Relaxed structures from a DFT study of Al substituting for Co at the coincidence interface of Si-terminated CoSi2(111) with Ti(0001)

They can include metastable forms and reference structures, such as a clean host or a free molecule. Learned potentials proposed many of the starting structures, and made any amorphous part.

A periodic cell (Co35Si70Ti48), relaxed in r2SCAN with the first 33 atoms held:
153
Lattice="9.3964 3.255 0 -7.5171 6.51 0 0 0 24.5495" pbc="T T T"
Ti -2.582 3.976 19.993
Ti -0.262 5.551 19.993
Ti -2.786 6.772 19.993
Ti 3.938 2.813 20.15
Ti 2.344 4.962 20.15
Ti 5.002 5.268 20.15
Ti 0.181 2.94 20.342
Ti -5.064 4.898 20.342
Ti -0.746 8.461 20.342
Ti 1.876 1.006 20.949
Ti 7.598 4.386 20.949
Ti 1.81 7.652 20.949
Si 1.96 3.298 22.224
Si 5.571 3.313 22.224
Si 3.753 6.433 22.224
Si 0.003 0.008 22.316
Si -1.723 3.297 22.284
Si -3.803 6.368 22.284
Si -0.104 6.634 22.284
Co 3.776 2.087 22.809
Co -1.877 5.433 22.825
Co 1.795 5.466 22.809
Co 5.712 5.492 22.809
Co 0.103 2.148 22.916
Co -5.711 5.361 22.916
Co -0.022 8.79 22.916
Si -3.765 4.341 23.73
Si 0.013 4.343 23.73
Si 3.761 4.348 23.66
Si -1.878 7.614 23.73
Si 1.922 1.044 23.759
Si 7.541 4.407 23.759
Si 1.82 7.592 23.759
Si 3.767 2.168 0.64
Si -1.877 5.433 0.642
Si 1.87 5.434 0.64
Si 5.648 5.444 0.641
Si 0.026 2.183 0.689
Si -5.643 5.412 0.688
Si -0.012 8.707 0.688
Co -3.75 4.346 1.442
Co 3.761 4.348 1.374
Co 0.001 4.355 1.442
Co -1.882 7.599 1.442
Co 1.903 1.087 1.454
Co 7.516 4.37 1.454
Co 1.865 7.589 1.454
Si 0.002 0.008 2.216
Si -1.875 3.276 2.222
Si 1.888 3.267 2.207
Si 5.633 3.268 2.207
Si -3.747 6.508 2.222
Si -0.01 6.514 2.222
Si 3.76 6.509 2.207
Si -3.757 4.346 3.747
Si 0.005 4.353 3.747
Si 3.76 4.351 3.711
Si -1.883 7.608 3.747
Si 1.884 1.092 3.752
Si 7.52 4.355 3.752
Si 1.875 7.606 3.752
Co 0.001 0.01 4.513
Co -1.872 3.266 4.521
Co 1.887 3.263 4.507
Co 5.637 3.271 4.507
Co -3.759 6.513 4.52
Co -0.004 6.524 4.52
Co 3.755 6.515 4.507
Si 0.006 2.178 5.28
Si 3.763 2.177 5.277
Si -5.64 5.43 5.28
Si -1.879 5.434 5.288
Si 1.877 5.43 5.277
Si 5.637 5.438 5.278
Si -0.001 8.693 5.28
Si -0.001 0.012 6.809
Si -1.875 3.274 6.815
Si 1.884 3.258 6.808
Si 5.641 3.274 6.809
Si -3.756 6.513 6.814
Si -0.011 6.521 6.815
Si 3.749 6.52 6.809
Co -0.001 2.18 7.584
Co 3.773 2.164 7.587
Co -5.64 5.435 7.583
Co -1.882 5.436 7.598
Co 1.856 5.43 7.586
Co 5.643 5.457 7.587
Co 0 8.691 7.583
Si 3.757 4.351 8.285
Si 1.877 1.099 8.37
Si -0.02 4.335 8.393
Si 7.513 4.348 8.371
Si -3.764 4.373 8.394
Si -1.859 7.598 8.393
Si 1.881 7.603 8.371
Si -0.022 2.157 9.838
Si 3.786 2.166 9.844
Si 1.851 5.419 9.843
Si -5.649 5.465 9.838
Si 5.635 5.468 9.844
Si 0.029 8.684 9.837
Si -1.881 5.435 9.86
Co 3.757 4.352 10.576
Co 1.853 1.12 10.714
Co 7.507 4.316 10.714
Co 1.911 7.615 10.714
Co -0.082 4.276 10.761
Co -3.784 4.457 10.763
Co -1.777 7.573 10.762
Si 1.93 3.303 11.326
Si 5.577 3.293 11.327
Si 3.762 6.458 11.328
Si -0.002 0.011 11.429
Si -2.089 3.211 11.397
Si 0.149 6.368 11.396
Si -3.704 6.728 11.398
Ti -0.117 2.358 12.587
Ti -5.431 5.447 12.59
Ti -0.099 8.503 12.585
Ti -1.879 5.436 12.731
Ti 3.758 4.352 13.222
Ti 2.288 1.615 13.361
Ti 4.915 1.769 13.416
Ti 6.86 4.447 13.362
Ti 0.944 4.636 13.413
Ti 5.415 6.646 13.414
Ti 2.118 6.99 13.364
Ti -0.003 0.008 14.116
Ti -1.869 3.823 15.183
Ti -3.277 6.236 15.184
Ti -0.481 6.252 15.181
Ti 6.568 2.329 15.427
Ti 0.602 2.929 15.425
Ti 4.11 7.798 15.428
Ti 3.29 2.83 15.548
Ti 5.311 4.711 15.553
Ti 2.669 5.524 15.55
Ti 1.604 0.629 16.057
Ti 8.062 4.347 16.058
Ti 1.617 8.094 16.07
Ti -3.723 3.335 17.459
Ti 0.865 4.883 17.457
Ti -2.776 8.087 17.458
Ti -1.876 5.435 17.633
Ti 3.758 4.346 17.905
Ti -1.052 2.742 17.976
Ti -4.625 6.064 17.974
Ti 0.043 7.496 17.975
Ti 1.912 2.234 18.197
Ti 6.516 3.802 18.194
Ti 2.859 7.005 18.193
Ti 0.001 0.01 18.875

A periodic cell (AlCo34Si70Ti48), relaxed in r2SCAN with the first 33 atoms held:
153
Lattice="9.3964 3.255 0 -7.5171 6.51 0 0 0 24.5495" pbc="T T T"
Ti -2.582 3.976 19.993
Ti -0.262 5.551 19.993
Ti -2.786 6.772 19.993
Ti 3.938 2.813 20.149
Ti 2.344 4.962 20.149
Ti 5.002 5.268 20.149
Ti 0.181 2.94 20.342
Ti -5.064 4.898 20.342
Ti -0.746 8.461 20.342
Ti 1.876 1.006 20.948
Ti 7.598 4.386 20.948
Ti 1.81 7.652 20.948
Si 1.96 3.298 22.224
Si 5.571 3.313 22.224
Si 3.753 6.433 22.224
Si 0.003 0.008 22.316
Si -1.723 3.297 22.284
Si -3.803 6.368 22.284
Si -0.104 6.634 22.284
Co 3.776 2.086 22.809
Co -1.877 5.433 22.825
Co 1.795 5.466 22.809
Co 5.712 5.491 22.809
Co 0.103 2.148 22.915
Co -5.711 5.361 22.915
Co -0.022 8.79 22.915
Si -3.765 4.341 23.73
Si 0.013 4.343 23.73
Si 3.761 4.348 23.66
Si -1.878 7.614 23.73
Si 1.922 1.044 23.759
Si 7.541 4.407 23.759
Si 1.82 7.592 23.759
Si 3.764 2.16 0.636
Si -1.878 5.426 0.637
Si 1.87 5.428 0.635
Si 5.646 5.436 0.637
Si 0.025 2.174 0.683
Si -5.645 5.404 0.684
Si -0.014 8.7 0.683
Co 1.9 1.076 1.448
Co -3.751 4.337 1.434
Co 0 4.347 1.434
Co 3.759 4.339 1.366
Co 7.514 4.361 1.448
Co -1.885 7.59 1.434
Co 1.863 7.581 1.447
Si -1.876 3.266 2.208
Si 1.886 3.256 2.194
Si 5.631 3.257 2.193
Si -3.748 6.498 2.209
Si -0.013 6.505 2.205
Si 3.758 6.499 2.191
Si 1.879 9.763 2.207
Si 1.881 1.071 3.74
Si -3.758 4.325 3.733
Si 0.004 4.332 3.732
Si 3.755 4.332 3.697
Si 7.52 4.334 3.741
Si -1.887 7.591 3.734
Si 1.872 7.587 3.74
Co -1.871 3.244 4.502
Co 1.883 3.242 4.489
Co 5.632 3.254 4.489
Co -3.762 6.491 4.504
Co -0.009 6.503 4.495
Co 3.753 6.494 4.485
Co 1.88 9.753 4.501
Si 1.871 5.41 5.248
Si 0.005 2.153 5.264
Si 3.76 2.155 5.253
Si -5.644 5.406 5.264
Si -1.88 5.412 5.265
Si 5.636 5.417 5.252
Si -0.006 8.673 5.255
Si -1.857 3.234 6.783
Si 1.88 3.227 6.782
Si 5.634 3.251 6.782
Si -3.753 6.49 6.787
Si -0.014 6.498 6.778
Si 3.733 6.484 6.772
Si 1.874 9.738 6.79
Co 0.003 2.136 7.573
Co 3.766 2.135 7.56
Co -5.637 5.399 7.571
Co -1.868 5.402 7.576
Co 1.844 5.399 7.554
Co 5.644 5.438 7.559
Co -0.016 8.661 7.556
Si 3.75 4.321 8.24
Si -3.754 4.34 8.283
Si 7.511 4.315 8.341
Si 1.854 7.563 8.325
Si 1.88 1.08 8.355
Si -0.001 4.275 8.36
Si -1.876 7.58 8.358
Si -0.022 2.107 9.841
Si 3.766 2.127 9.813
Si 1.832 5.376 9.8
Si 5.643 5.376 9.811
Si -5.81 5.496 9.781
Si -1.727 5.468 9.791
Si 0 8.654 9.792
Co 3.734 4.34 10.504
Co 1.862 1.068 10.726
Co 7.472 4.271 10.687
Co 1.876 7.587 10.682
Co -0.094 4.203 10.766
Co -1.798 7.528 10.755
Al -3.787 4.565 10.867
Si 1.927 3.261 11.328
Si 5.492 3.264 11.331
Si 9.341 3.242 11.399
Si 0.169 6.308 11.384
Si -2.015 3.091 11.544
Si 3.619 6.346 11.452
Si -3.696 7.098 11.805
Ti -5.52 5.489 12.542
Ti -0.134 8.469 12.468
Ti -0.069 2.179 12.709
Ti -1.884 5.447 12.663
Ti 3.712 4.385 13.237
Ti 6.765 4.414 13.329
Ti 0.896 4.635 13.383
Ti 2.034 7.001 13.407
Ti 2.326 1.742 13.471
Ti -3.965 3.447 13.483
Ti 4.977 1.989 13.608
Ti 1.792 9.508 14.198
Ti -1.805 3.962 15.174
Ti -3.21 6.33 15.178
Ti -0.363 6.365 15.173
Ti -5.269 4.67 15.417
Ti 6.65 2.426 15.491
Ti 0.623 3.041 15.476
Ti 3.262 2.973 15.626
Ti 5.247 4.771 15.595
Ti 2.587 5.708 15.587
Ti -1.415 1.313 15.878
Ti 1.672 0.745 15.978
Ti 1.718 8.5 16.471
Ti -3.655 3.414 17.421
Ti 0.922 4.867 17.512
Ti -2.743 8.134 17.461
Ti -1.808 5.469 17.626
Ti 3.709 4.333 17.919
Ti -4.612 6.054 17.936
Ti -1.043 2.739 18.004
Ti 0.114 7.476 18.028
Ti 6.588 3.785 18.174
Ti 2.971 6.958 18.174
Ti 1.926 2.183 18.262
Ti -0.001 0.041 18.993

A periodic cell (AlCo34Si70Ti48), relaxed in r2SCAN with the first 33 atoms held:
153
Lattice="9.3964 3.255 0 -7.5171 6.51 0 0 0 24.5495" pbc="T T T"
Ti -2.582 3.976 19.993
Ti -0.262 5.551 19.993
Ti -2.786 6.772 19.993
Ti 3.938 2.813 20.149
Ti 2.344 4.962 20.149
Ti 5.002 5.268 20.149
Ti 0.181 2.94 20.342
Ti -5.064 4.898 20.342
Ti -0.746 8.461 20.342
Ti 1.876 1.006 20.948
Ti 7.598 4.386 20.948
Ti 1.81 7.652 20.948
Si 1.96 3.298 22.224
Si 5.571 3.313 22.224
Si 3.753 6.433 22.224
Si 0.003 0.008 22.316
Si -1.723 3.297 22.284
Si -3.803 6.368 22.284
Si -0.104 6.634 22.284
Co 3.776 2.086 22.809
Co -1.877 5.433 22.825
Co 1.795 5.466 22.809
Co 5.712 5.491 22.809
Co 0.103 2.148 22.915
Co -5.711 5.361 22.915
Co -0.022 8.79 22.915
Si -3.765 4.341 23.73
Si 0.013 4.343 23.73
Si 3.761 4.348 23.66
Si -1.878 7.614 23.73
Si 1.922 1.044 23.759
Si 7.541 4.407 23.759
Si 1.82 7.592 23.759
Si 3.77 2.172 0.634
Si -1.873 5.437 0.636
Si 1.874 5.439 0.634
Si 5.651 5.448 0.636
Si 0.03 2.187 0.683
Si -5.64 5.416 0.681
Si -0.008 8.712 0.682
Co 1.907 1.092 1.446
Co -3.748 4.35 1.432
Co 0.006 4.36 1.432
Co 3.764 4.353 1.364
Co 7.521 4.375 1.444
Co -1.877 7.604 1.433
Co 1.869 7.595 1.445
Si 0.007 0.014 2.2
Si -1.87 3.283 2.203
Si 1.893 3.273 2.192
Si 5.637 3.273 2.187
Si -3.742 6.514 2.204
Si -0.005 6.519 2.204
Si 3.763 6.515 2.189
Si 1.894 1.104 3.736
Si -3.745 4.358 3.73
Si 0.018 4.367 3.73
Si 3.768 4.36 3.694
Si 7.53 4.37 3.735
Si -1.872 7.619 3.731
Si 1.888 7.617 3.736
Co 0.01 0.024 4.491
Co -1.858 3.283 4.495
Co 1.896 3.275 4.487
Co 5.647 3.283 4.479
Co -3.748 6.526 4.496
Co 0.008 6.537 4.497
Co 3.768 6.523 4.483
Si 3.774 2.19 5.248
Si -5.628 5.441 5.243
Si 1.888 5.443 5.25
Si 5.652 5.45 5.243
Si 0.009 8.706 5.249
Si 0.017 2.192 5.256
Si -1.865 5.45 5.262
Si 0.026 0.018 6.775
Si -1.851 3.314 6.774
Si 1.897 3.274 6.779
Si 5.646 3.294 6.767
Si -3.739 6.532 6.781
Si 0.01 6.539 6.781
Si 3.766 6.536 6.775
Co -5.618 5.452 7.542
Co 5.674 5.488 7.544
Co 0.01 2.193 7.562
Co 3.789 2.186 7.556
Co 1.872 5.444 7.556
Co -1.862 5.466 7.575
Co 0.01 8.71 7.551
Si 3.78 4.376 8.243
Si 1.911 1.1 8.327
Si 7.528 4.363 8.254
Si 1.92 7.613 8.315
Si -3.745 4.413 8.355
Si -0.006 4.369 8.356
Si -1.863 7.616 8.361
Si 0.117 2.222 9.764
Si 3.802 2.205 9.802
Si 1.87 5.434 9.816
Si -5.633 5.475 9.81
Si -1.859 5.466 9.84
Si 5.588 5.578 9.786
Si 0.054 8.512 9.758
Co 3.792 4.406 10.509
Co 1.878 1.121 10.683
Co -0.085 4.277 10.743
Co -3.767 4.494 10.732
Co 1.924 7.617 10.667
Al 7.53 4.245 10.822
Co -1.763 7.603 10.762
Si 1.982 3.354 11.324
Si 3.781 6.517 11.327
Si -3.688 6.742 11.31
Si 0.179 6.367 11.414
Si -2.142 3.318 11.54
Si 5.337 3.218 11.587
Si -7.147 6.32 11.749
Ti -0.131 2.312 12.403
Ti -0.085 8.587 12.494
Ti -1.878 5.522 12.762
Ti -5.005 5.472 12.984
Ti 2.213 1.6 13.282
Ti 3.703 4.296 13.264
Ti 2.145 7.097 13.302
Ti 0.928 4.639 13.424
Ti 6.852 4.467 13.485
Ti 5.317 6.568 13.452
Ti -2.734 8.133 13.544
Ti -0.116 0.129 14.192
Ti -1.86 3.627 15.162
Ti -3.236 6.053 15.291
Ti -0.509 6.072 15.28
Ti 0.62 2.806 15.394
Ti -0.893 8.725 15.367
Ti 2.713 5.454 15.53
Ti 3.313 2.838 15.642
Ti 5.412 4.642 15.585
Ti 4.098 7.666 15.603
Ti -5.685 7.075 15.902
Ti 1.547 7.852 15.918
Ti 8.346 4.026 16.437
Ti -2.746 8.002 17.441
Ti -3.757 3.27 17.516
Ti 0.897 4.798 17.476
Ti -1.941 5.344 17.701
Ti 3.752 4.449 17.895
Ti -1.082 2.698 17.999
Ti -0.024 7.479 17.953
Ti -4.651 6.091 18.057
Ti 1.831 2.199 18.167
Ti 6.421 3.743 18.173
Ti 2.757 7.029 18.244
Ti 0.016 0.006 18.987

A periodic cell (Co35Si70Ti48), relaxed in r2SCAN with the first 33 atoms held:
153
Lattice="9.3964 3.255 0 -7.5171 6.51 0 0 0 24.5495" pbc="T T T"
Ti -2.582 3.976 19.993
Ti -0.262 5.551 19.993
Ti -2.786 6.772 19.993
Ti 3.938 2.813 20.149
Ti 2.344 4.962 20.149
Ti 5.002 5.268 20.149
Ti 0.181 2.94 20.342
Ti -5.064 4.898 20.342
Ti -0.746 8.461 20.342
Ti 1.876 1.006 20.948
Ti 7.598 4.386 20.948
Ti 1.81 7.652 20.948
Si 1.96 3.298 22.224
Si 5.571 3.313 22.224
Si 3.753 6.433 22.224
Si 0.003 0.008 22.316
Si -1.723 3.297 22.284
Si -3.803 6.368 22.284
Si -0.104 6.634 22.284
Co 3.776 2.086 22.809
Co -1.877 5.433 22.825
Co 1.795 5.466 22.809
Co 5.712 5.491 22.809
Co 0.103 2.148 22.915
Co -5.711 5.361 22.915
Co -0.022 8.79 22.915
Si -3.765 4.341 23.73
Si 0.013 4.343 23.73
Si 3.761 4.348 23.66
Si -1.878 7.614 23.73
Si 1.922 1.044 23.759
Si 7.541 4.407 23.759
Si 1.82 7.592 23.759
Si 3.768 2.168 0.64
Si -1.876 5.435 0.641
Si 1.871 5.435 0.639
Si 5.649 5.445 0.64
Si 0.027 2.183 0.687
Si -5.643 5.413 0.687
Si -0.012 8.708 0.687
Co -3.749 4.347 1.441
Co 3.762 4.349 1.373
Co 0.003 4.356 1.441
Co -1.881 7.6 1.442
Co 1.904 1.088 1.453
Co 7.517 4.371 1.454
Co 1.866 7.59 1.453
Si 0.003 0.009 2.215
Si -1.873 3.278 2.218
Si 1.89 3.268 2.205
Si 5.634 3.269 2.205
Si -3.746 6.51 2.222
Si -0.009 6.515 2.22
Si 3.761 6.511 2.204
Si -3.754 4.35 3.745
Si 0.009 4.356 3.745
Si 3.763 4.354 3.709
Si -1.881 7.611 3.746
Si 1.877 7.607 3.75
Si 1.885 1.094 3.751
Si 7.522 4.358 3.751
Co 0.002 0.011 4.511
Co -1.87 3.27 4.515
Co 1.891 3.266 4.504
Co 5.639 3.274 4.505
Co -3.758 6.517 4.52
Co -0.002 6.526 4.518
Co 3.758 6.519 4.503
Si 0.009 2.18 5.273
Si 3.766 2.18 5.278
Si -5.639 5.433 5.278
Si -1.877 5.437 5.285
Si 1.88 5.434 5.271
Si 5.64 5.441 5.272
Si 0 8.695 5.279
Si -0.001 0.013 6.807
Si -1.869 3.279 6.808
Si 1.89 3.263 6.805
Si 5.645 3.28 6.805
Si -3.753 6.519 6.815
Si -0.008 6.524 6.812
Si 3.754 6.527 6.805
Co 0.004 2.184 7.573
Co 3.781 2.171 7.59
Co -5.639 5.442 7.581
Co -1.879 5.439 7.595
Co 1.863 5.437 7.577
Co 5.65 5.465 7.58
Co -0.003 8.691 7.583
Si 3.764 4.357 8.278
Si 1.886 1.103 8.367
Si -0.013 4.343 8.378
Si 7.515 4.349 8.362
Si -3.764 4.381 8.392
Si -1.858 7.598 8.401
Si 1.885 7.611 8.368
Si -0.017 2.154 9.812
Si 1.862 5.436 9.832
Si -5.644 5.477 9.847
Si 5.639 5.471 9.833
Si 0.025 8.684 9.837
Si 3.795 2.16 9.853
Si -1.879 5.444 9.857
Co 3.773 4.369 10.564
Co 1.858 1.13 10.71
Co -0.069 4.282 10.737
Co 7.51 4.317 10.708
Co 1.912 7.627 10.714
Co -3.785 4.473 10.763
Co -1.777 7.564 10.783
Si 1.956 3.331 11.293
Si 5.575 3.281 11.337
Si 3.778 6.487 11.315
Si 0.006 0.023 11.429
Si -2.086 3.222 11.351
Si 0.161 6.365 11.401
Si -3.713 6.709 11.437
Ti -0.09 2.402 12.494
Ti -0.077 8.514 12.583
Ti -1.842 5.399 12.734
Ti -5.492 5.478 12.681
Ti 3.833 4.333 13.216
Ti 2.318 1.681 13.306
Ti 6.896 4.486 13.326
Ti 2.112 6.941 13.313
Ti 1.005 4.598 13.437
Ti 5.448 6.653 13.383
Ti -2.602 8.207 13.454
Ti -0.181 0.183 14.171
Ti -1.83 3.629 15.15
Ti -3.226 6.072 15.177
Ti -0.477 6.089 15.245
Ti 0.668 2.834 15.426
Ti -0.876 8.733 15.408
Ti 5.509 4.671 15.54
Ti 2.781 5.452 15.523
Ti 4.134 7.701 15.451
Ti 3.388 2.831 15.592
Ti -5.691 7.088 15.86
Ti 1.609 7.883 15.89
Ti 8.391 4.024 16.445
Ti -2.738 7.974 17.424
Ti -3.758 3.288 17.473
Ti 0.925 4.824 17.47
Ti -1.908 5.353 17.655
Ti 3.77 4.426 17.887
Ti -1.087 2.697 18
Ti -4.631 6.065 18.005
Ti 0.022 7.494 17.958
Ti 1.854 2.181 18.16
Ti 6.422 3.731 18.152
Ti 2.799 7.021 18.215
Ti -7.486 6.506 18.987

A periodic cell (AlCo34Si70Ti48), relaxed in r2SCAN with the first 33 atoms held:
153
Lattice="9.3964 3.255 0 -7.5171 6.51 0 0 0 24.5495" pbc="T T T"
Ti -2.582 3.976 19.993
Ti -0.262 5.551 19.993
Ti -2.786 6.772 19.993
Ti 3.938 2.813 20.149
Ti 2.344 4.962 20.149
Ti 5.002 5.268 20.149
Ti 0.181 2.94 20.342
Ti -5.064 4.898 20.342
Ti -0.746 8.461 20.342
Ti 1.876 1.006 20.948
Ti 7.598 4.386 20.948
Ti 1.81 7.652 20.948
Si 1.96 3.298 22.224
Si 5.571 3.313 22.224
Si 3.753 6.433 22.224
Si 0.003 0.008 22.316
Si -1.723 3.297 22.284
Si -3.803 6.368 22.284
Si -0.104 6.634 22.284
Co 3.776 2.086 22.809
Co -1.877 5.433 22.825
Co 1.795 5.466 22.809
Co 5.712 5.491 22.809
Co 0.103 2.148 22.915
Co -5.711 5.361 22.915
Co -0.022 8.79 22.915
Si -3.765 4.341 23.73
Si 0.013 4.343 23.73
Si 3.761 4.348 23.66
Si -1.878 7.614 23.73
Si 1.922 1.044 23.759
Si 7.541 4.407 23.759
Si 1.82 7.592 23.759
Si 3.767 2.167 0.637
Si -1.876 5.433 0.638
Si 1.871 5.434 0.637
Si 5.649 5.442 0.637
Si 0.028 2.182 0.684
Si -5.644 5.41 0.684
Si -0.012 8.707 0.684
Co 1.903 1.084 1.448
Co -3.749 4.344 1.435
Co 3.761 4.348 1.366
Co 0.002 4.355 1.435
Co 7.518 4.37 1.448
Co -1.882 7.599 1.436
Co 1.864 7.589 1.449
Si 0.003 0.007 2.209
Si -1.873 3.277 2.21
Si 1.889 3.265 2.193
Si 5.634 3.267 2.193
Si -3.745 6.506 2.209
Si -0.011 6.513 2.21
Si 3.76 6.509 2.193
Si 1.884 1.089 3.74
Si -3.755 4.345 3.735
Si 3.763 4.35 3.698
Si 0.008 4.351 3.735
Si 7.526 4.354 3.741
Si -1.879 7.607 3.736
Si 1.878 7.607 3.741
Co 0.004 0.009 4.505
Co -1.869 3.266 4.504
Co 1.891 3.259 4.487
Co 5.642 3.272 4.487
Co -3.756 6.512 4.503
Co 0 6.523 4.505
Co 3.755 6.514 4.488
Si 0.005 2.176 5.265
Si 3.77 2.174 5.251
Si -5.637 5.432 5.265
Si -1.875 5.433 5.269
Si 1.877 5.427 5.253
Si 5.641 5.44 5.252
Si 0.004 8.69 5.265
Si 0.005 0.01 6.796
Si 1.868 3.239 6.774
Si -1.868 3.274 6.79
Si 5.673 3.263 6.775
Si -3.749 6.508 6.789
Si -0.007 6.519 6.79
Si 3.749 6.545 6.775
Co -0.003 2.176 7.575
Co 3.787 2.158 7.558
Co -5.634 5.442 7.574
Co -1.875 5.434 7.579
Co 1.854 5.423 7.562
Co 5.649 5.464 7.561
Co 0.012 8.685 7.575
Si 3.763 4.348 8.101
Si 1.871 1.098 8.346
Si 7.525 4.336 8.348
Si 1.892 7.613 8.348
Si -0.041 4.32 8.37
Si -3.757 4.402 8.368
Si -1.828 7.58 8.369
Si 3.826 2.007 9.78
Si -0.029 2.161 9.839
Si -5.632 5.473 9.839
Si 1.702 5.466 9.783
Si 5.762 5.575 9.781
Si 0.038 8.668 9.84
Si -1.874 5.434 9.855
Al 3.764 4.347 10.576
Co 1.874 1.148 10.696
Co 7.482 4.314 10.697
Co 1.935 7.585 10.697
Co -0.089 4.277 10.773
Co -3.769 4.466 10.769
Co -1.765 7.56 10.771
Si 0.005 0.008 11.371
Si 3.809 6.547 11.445
Si -3.696 6.721 11.449
Si -2.08 3.213 11.454
Si 5.648 3.213 11.451
Si 1.838 3.288 11.453
Si 0.149 6.369 11.455
Ti -0.163 2.277 12.65
Ti -5.462 5.528 12.649
Ti 0.006 8.495 12.659
Ti -1.878 5.434 12.766
Ti 3.762 4.347 13.293
Ti 2.304 1.637 13.405
Ti 6.838 4.443 13.404
Ti 2.15 6.962 13.397
Ti 4.955 1.734 13.465
Ti 0.902 4.623 13.472
Ti 5.424 6.686 13.468
Ti 0.014 0.012 14.156
Ti -1.852 3.818 15.205
Ti -3.296 6.217 15.2
Ti -0.501 6.266 15.203
Ti 6.569 2.342 15.471
Ti 0.615 2.914 15.471
Ti 4.09 7.784 15.472
Ti 3.304 2.807 15.589
Ti 5.318 4.72 15.589
Ti 2.661 5.507 15.592
Ti 1.601 0.617 16.09
Ti 8.062 4.346 16.075
Ti 1.602 8.062 16.063
Ti -3.72 3.339 17.475
Ti 0.852 4.889 17.47
Ti -2.77 8.075 17.474
Ti -1.879 5.434 17.653
Ti 3.763 4.349 17.924
Ti -1.051 2.736 17.988
Ti -4.624 6.07 17.99
Ti 0.045 7.497 17.989
Ti 1.906 2.244 18.203
Ti 6.514 3.798 18.205
Ti 2.859 7.012 18.204
Ti 0 0.008 18.88

A slab (AlCo34Si70Ti48, net moment 14 μB), relaxed in r2SCAN with the first 33 atoms held:
153
Lattice="9.3964 3.255 0 -7.5171 6.51 0 0 0 35.7" pbc="T T F"
Ti -2.58 3.977 13.349
Ti -0.26 5.552 13.349
Ti -2.784 6.773 13.349
Ti 3.94 2.814 13.506
Ti 2.346 4.963 13.506
Ti 5.004 5.27 13.506
Ti 0.183 2.941 13.698
Ti -5.062 4.899 13.698
Ti -0.744 8.462 13.698
Ti 1.878 1.007 14.305
Ti 7.6 4.387 14.305
Ti 1.812 7.653 14.305
Si -1.721 3.299 15.64
Si 1.962 3.299 15.58
Si 5.573 3.314 15.58
Si -3.801 6.369 15.64
Si 3.755 6.434 15.58
Si -0.102 6.635 15.64
Si 0.005 0.009 15.672
Co 3.778 2.088 16.165
Co -1.875 5.434 16.181
Co 1.797 5.467 16.165
Co 5.714 5.493 16.165
Co 0.105 2.149 16.272
Co -5.709 5.362 16.272
Co -0.02 8.791 16.272
Si 3.763 4.349 17.016
Si 1.924 1.046 17.115
Si -3.763 4.343 17.086
Si 0.015 4.344 17.086
Si 7.544 4.408 17.115
Si -1.876 7.615 17.086
Si 1.822 7.593 17.115
Ti 1.93 2.162 6.336
Ti 6.507 3.804 6.349
Ti -1.982 5.392 6.304
Al -4.717 5.957 6.318
Ti -0.907 2.773 6.386
Ti 3.723 4.387 6.404
Ti 2.818 7.11 6.352
Ti -0.102 7.587 6.371
Ti 0.958 4.914 6.745
Ti 1.9 9.74 6.747
Ti 4.617 1.624 6.756
Ti -3.767 3.297 6.765
Ti 1.863 0.68 8.65
Ti 7.91 4.512 8.605
Ti 1.451 7.835 8.633
Ti -2.009 3.86 8.748
Ti -0.541 6.078 8.681
Ti -3.184 6.271 8.726
Ti 6.438 2.256 8.762
Ti 3.267 2.907 8.771
Ti 0.582 3.018 8.754
Ti 5.268 4.694 8.759
Ti 2.72 5.534 8.771
Ti 4.15 7.793 8.793
Ti 0.003 0.001 10.317
Ti 0.913 4.81 10.85
Ti 4.747 1.674 10.859
Ti 5.529 6.584 10.88
Ti -1.892 5.45 11.12
Ti 3.747 4.356 11.154
Ti 0.075 7.56 11.249
Ti -1.018 2.649 11.255
Ti -4.724 6.088 11.265
Ti 1.878 2.15 11.399
Ti 6.603 3.84 11.372
Ti 2.756 7.093 11.414
Ti -0.003 0.012 12.586
Si 3.769 2.167 18.545
Si -1.874 5.435 18.546
Si 1.872 5.435 18.545
Si 5.651 5.445 18.545
Si 0.028 2.182 18.591
Si -5.644 5.413 18.591
Si -0.008 8.708 18.591
Co -3.748 4.348 19.346
Co 3.766 4.348 19.279
Co 0.002 4.356 19.348
Co 1.904 1.085 19.362
Co 7.518 4.37 19.364
Co -1.878 7.601 19.35
Co 1.867 7.589 19.364
Si 0.004 0.007 20.121
Si -1.873 3.277 20.125
Si 1.891 3.267 20.105
Si 5.637 3.268 20.114
Si -3.743 6.51 20.126
Si -0.007 6.514 20.133
Si 3.764 6.51 20.107
Si 3.764 4.351 21.617
Si 1.888 1.093 21.66
Si -3.752 4.347 21.651
Si 0.007 4.352 21.654
Si 7.529 4.354 21.665
Si -1.879 7.61 21.659
Si 1.878 7.6 21.665
Co 0.011 0.004 22.421
Co -1.87 3.268 22.422
Co 1.891 3.266 22.4
Co 5.641 3.275 22.416
Co -3.757 6.514 22.422
Co -0.005 6.52 22.434
Co 3.764 6.513 22.405
Si 0.011 2.177 23.175
Si 3.766 2.18 23.17
Si -5.634 5.425 23.188
Si -1.878 5.433 23.192
Si 1.881 5.432 23.172
Si 5.643 5.437 23.183
Si 0.001 8.693 23.179
Si -1.87 3.255 24.709
Si 1.885 3.264 24.707
Si 5.642 3.279 24.724
Si -7.498 6.509 24.725
Si -3.748 6.524 24.71
Si -0.012 6.51 24.734
Si 3.754 6.518 24.698
Co 0.005 2.178 25.476
Co 3.764 2.177 25.473
Co -5.608 5.423 25.502
Co -1.895 5.412 25.508
Co 1.884 5.433 25.474
Co 5.635 5.457 25.497
Co 0.004 8.689 25.474
Si 3.76 4.338 26.248
Si 7.519 4.339 26.249
Si -1.865 7.602 26.25
Si 1.879 1.098 26.25
Si -3.755 4.343 26.27
Si 0.015 4.346 26.252
Si 1.879 7.609 26.251
Si 0.016 2.167 27.769
Si 3.766 2.189 27.768
Si -5.592 5.425 27.782
Si -1.903 5.398 27.787
Si 1.871 5.428 27.768
Si 5.629 5.476 27.782
Si 0.006 8.687 27.776
Co 1.884 1.061 28.546
Co -0.019 4.362 28.547
Co 3.791 4.359 28.542
Co 7.458 4.366 28.543
Co -1.859 7.536 28.544
Co 1.934 7.647 28.546
Si -0.056 0.054 29.184
Si -1.765 3.195 29.201
Si 5.634 3.187 29.177
Si 1.885 3.261 29.186
Si 0.075 6.547 29.181
Si 3.651 6.452 29.204
Si -3.751 6.645 29.204
